Relaxed point defects in SrVTeO6 (P312)

Each is one defect in a periodic cell, named by the atoms that it adds and removes. Nearby atoms may have rearranged, and its site needn't be the most stable one. Unless it was free, the lattice is the bulk crystal's, which may come from another functional.

One interstitial H atom (HO36Sr6Te6V6, net moment 1 μB), relaxed in r2SCAN with the lattice free:
55
Lattice="-0.033 -9.0193 -0.0122 -7.7307 4.475 -5.311 15.4287 -17.9836 -0.0257" pbc="T T T"
Sr 2.5 -13.499 -5.303
Sr -0.019 -9.033 -5.313
H 6.44 -15.952 -4.835
O 6.132 -16.329 -3.98
O 8.726 -20.733 -3.761
O 8.308 -18.02 -3.762
O 3.475 -15.227 -3.758
O 8.697 -15.235 -3.785
O 5.766 -13.473 -3.786
O 3.595 -11.7 -3.826
O 6.183 -10.755 -3.764
O 3.073 -9 -3.797
O -4.18 -7.383 -3.814
O -1.605 -6.276 -3.773
O 0.933 -10.773 -3.689
O -1.933 -9.055 -3.703
O 0.957 -7.26 -3.732
O -4.549 -4.496 -3.748
O 0.524 -4.49 -3.702
O -4.126 -1.765 -3.672
O -1.596 -2.748 -3.61
V 7.693 -19.512 -2.675
Te 7.761 -16.532 -2.678
V 5.09 -14.924 -2.73
V 10.269 -14.948 -2.736
Te 5.135 -11.991 -2.693
V 2.545 -10.486 -2.688
Te -2.622 -7.564 -2.746
Te 2.567 -7.503 -2.669
V -0.05 -6.016 -2.657
Te 10.275 -21.013 -2.65
Te 0.007 -3.015 -2.552
V -2.611 -1.543 -2.541
O 6.653 -15.306 -1.699
O 11.818 -15.279 -1.684
O 9.258 -19.765 -1.571
O 7.077 -18.006 -1.641
O 12.26 -18.011 -1.61
O 9.277 -16.302 -1.588
O 4.481 -13.466 -1.635
O 9.68 -13.51 -1.606
O 1.599 -11.825 -1.577
O 6.711 -11.755 -1.593
O 4.144 -10.708 -1.641
O 1.981 -9.025 -1.603
O 4.148 -7.343 -1.628
O -1.104 -7.233 -1.58
O 1.524 -6.312 -1.553
O 11.852 -20.796 -1.521
O -0.598 -4.533 -1.521
O -0.96 -1.804 -1.391
Sr 12.716 -22.754 -0.069
Sr 5.153 -8.965 -0.014
Sr 0.04 -8.838 -0.043
Sr 2.591 -4.571 -0.015

One interstitial He atom (HeO36Sr6Te6V6), relaxed in r2SCAN with the lattice free:
55
Lattice="0 -8.9565 0 -7.7228 4.4782 -5.3774 15.46 17.9129 -0.021" pbc="T T T"
O -4.598 -4.478 -3.758
O -4.213 -1.744 -3.774
O -2.049 -0.007 -3.826
O -4.171 1.742 -3.776
O -1.595 2.742 -3.818
O 0.561 4.499 -3.833
O -1.605 6.231 -3.816
O 3.561 6.219 -3.775
O 0.977 7.236 -3.786
O 3.152 8.947 -3.79
O 1.015 10.699 -3.844
O 6.164 10.688 -3.787
O 3.596 11.686 -3.819
O 8.725 11.697 -3.772
O 5.722 13.46 -3.781
O 8.674 15.113 -3.718
O 6.111 16.225 -3.712
O 8.328 17.912 -3.729
V -0.008 3.006 -2.773
V -2.613 -1.49 -2.719
Te -2.578 1.483 -2.719
Te 2.57 1.5 -2.733
Te -0.032 5.977 -2.726
Te 5.125 5.978 -2.675
V 2.548 7.479 -2.696
Te 7.727 10.455 -2.682
V 10.308 11.944 -2.69
V 5.147 11.957 -2.712
Te 10.273 14.917 -2.688
V 7.703 7.484 -2.635
O -0.633 -4.479 -1.679
O -0.978 1.678 -1.69
O 1.584 2.79 -1.697
O 12.293 17.913 -1.65
O 1.531 -2.746 -1.621
O -1.03 -1.738 -1.636
O 1.974 0.026 -1.627
O 4.134 1.741 -1.633
O 4.543 4.469 -1.618
O 6.68 6.221 -1.564
O 4.099 7.208 -1.589
O 9.291 7.22 -1.59
O 7.135 8.977 -1.575
O 9.3 10.709 -1.592
O 6.719 11.714 -1.621
O 11.909 11.69 -1.635
O 9.744 13.427 -1.583
O 11.866 15.176 -1.632
Sr 2.561 -4.46 -0.008
Sr 5.097 0.012 -0.013
Sr 7.709 4.478 -0.015
Sr 10.321 8.968 -0.017
He 15.439 11.93 -0.026
Sr 12.857 13.453 -0.023
Sr 15.439 17.881 -0.026
